Relaxed structures: P63mc AlN(11-20) on R-3c TeO3(01-12)

1 cell of AlN(11-20) on 1 of TeO3(01-12), with [0001] along [2-1-10]; the film is strained by −1.8% and −3.5% in the plane and +2.0% along its normal. The learned potential PET-MAD placed the film on the substrate, for up to three pairs of terminations. DFT then relaxed up to 6 Å on each side of the interface, with the rest of the substrate held and the rest of the film rigid, and the same atoms of each slab alone.

The interface (24 Al, 24 N, 36 O and 12 Te atoms), relaxed in r2SCAN+rVV10:
96
Lattice="4.883 0 0 0 5.1811 0 0 0 53.76" pbc="T T F"
O 1.808 4.127 7.205
O 3.468 2.418 8.376
O 4.136 5.045 8.478
Te 2.454 4.055 8.879
Te 4.869 1.45 9.228
O 1.648 0.573 9.514
O 0.911 3.06 9.609
O 3.135 3.898 10.746
O 4.087 1.294 10.912
O 1.568 2.102 12.088
O 0.856 4.711 12.071
Te 2.444 3.747 12.582
Te 0.004 1.151 12.661
O 3.319 0.186 13.136
O 4.005 2.777 13.136
O 0.686 1.013 14.411
O 1.755 3.604 14.411
O 3.319 1.84 15.687
O 4.005 4.431 15.687
Te 0 0.869 16.185
Te 2.442 3.459 16.185
O 0.877 2.487 16.684
O 1.564 5.078 16.684
O 4.196 0.724 17.959
O 3.128 3.314 17.959
O 1.564 1.551 19.235
O 0.877 4.141 19.235
Te 0 0.579 19.733
Te 2.442 3.17 19.733
O 4.005 2.198 20.232
O 3.319 4.788 20.232
O 0.686 0.434 21.507
O 1.755 3.025 21.507
O 3.319 1.261 22.782
O 4.005 3.852 22.782
Te 0.004 0.295 23.272
Te 2.442 2.879 23.292
O 0.857 1.928 23.777
O 1.557 4.497 23.829
O 4.173 0.168 25.089
O 3.139 2.735 25.119
O 1.599 0.901 26.126
O 0.766 3.377 26.336
Te 0.084 5.081 26.786
Te 2.383 2.461 26.862
O 3.223 4.226 27.278
O 4.061 1.531 27.562
O 0.996 0.011 28.415
N 1.822 2.468 28.87
Al 4.861 2.245 29.153
Al 2.424 4.259 29.181
N 4.137 3.826 29.593
Al 2.504 1.565 30.712
N 4.363 1.454 30.75
Al 0.043 4.881 30.818
N 1.899 5.002 30.813
Al 0.044 2.358 32.331
N 1.929 2.377 32.291
Al 2.513 4.148 32.356
N 4.374 4.119 32.428
Al 2.499 1.548 33.916
N 4.377 1.555 33.928
N 1.936 4.961 33.941
Al 0.066 4.97 33.956
Al 0.06 2.381 35.518
N 1.935 2.363 35.518
Al 2.502 4.13 35.519
N 4.377 4.147 35.519
Al 2.502 1.539 37.101
N 4.377 1.557 37.101
Al 0.06 4.971 37.1
N 1.935 4.954 37.1
Al 0.06 2.381 38.683
N 1.935 2.363 38.683
Al 2.502 4.13 38.683
N 4.377 4.147 38.683
Al 2.502 1.539 40.265
N 4.377 1.557 40.265
Al 0.06 4.971 40.265
N 1.935 4.954 40.265
Al 0.06 2.383 41.842
N 1.933 2.363 41.842
Al 2.502 4.128 41.842
N 4.375 4.148 41.842
Al 2.503 1.533 43.407
N 4.379 1.566 43.428
N 1.936 4.945 43.428
Al 0.061 4.978 43.407
Al 0.051 2.393 45.039
N 1.924 2.361 44.999
Al 2.493 4.118 45.04
N 4.366 4.151 45
Al 2.59 1.399 46.417
Al 0.148 5.112 46.419
N 4.351 1.576 46.591
N 1.909 4.935 46.591

The strained slab of P63mc AlN(11-20) alone (24 Al and 24 N atoms), relaxed in r2SCAN+rVV10:
48
Lattice="4.883 0 0 0 5.1811 0 0 0 30.72" pbc="T T F"
N 1.927 2.352 6.641
N 4.369 4.18 6.641
Al 0.162 2.528 6.813
Al 2.603 4.003 6.813
Al 2.505 1.537 8.199
N 4.379 1.573 8.242
Al 0.064 4.995 8.199
N 1.938 4.958 8.242
Al 0.073 2.398 9.832
N 1.95 2.362 9.816
Al 2.515 4.133 9.832
N 4.391 4.169 9.816
Al 2.514 1.549 11.402
N 4.389 1.569 11.407
Al 0.072 4.982 11.402
N 1.948 4.961 11.407
Al 0.074 2.391 12.988
N 1.949 2.373 12.988
Al 2.516 4.14 12.988
N 4.391 4.157 12.988
Al 2.516 1.549 14.57
N 4.391 1.567 14.57
Al 0.074 4.981 14.57
N 1.949 4.964 14.57
Al 0.074 2.391 16.152
N 1.949 2.373 16.152
Al 2.516 4.14 16.152
N 4.391 4.157 16.152
Al 2.516 1.549 17.734
N 4.391 1.567 17.734
Al 0.074 4.981 17.734
N 1.949 4.964 17.734
Al 0.074 2.393 19.311
N 1.947 2.373 19.311
Al 2.516 4.138 19.311
N 4.389 4.158 19.311
Al 2.517 1.543 20.877
N 4.393 1.576 20.898
Al 0.075 4.989 20.877
N 1.951 4.955 20.897
Al 0.065 2.404 22.508
N 1.938 2.371 22.468
Al 2.507 4.128 22.509
N 4.38 4.161 22.469
Al 2.604 1.409 23.887
Al 0.162 5.122 23.888
N 4.365 1.586 24.06
N 1.923 4.946 24.061
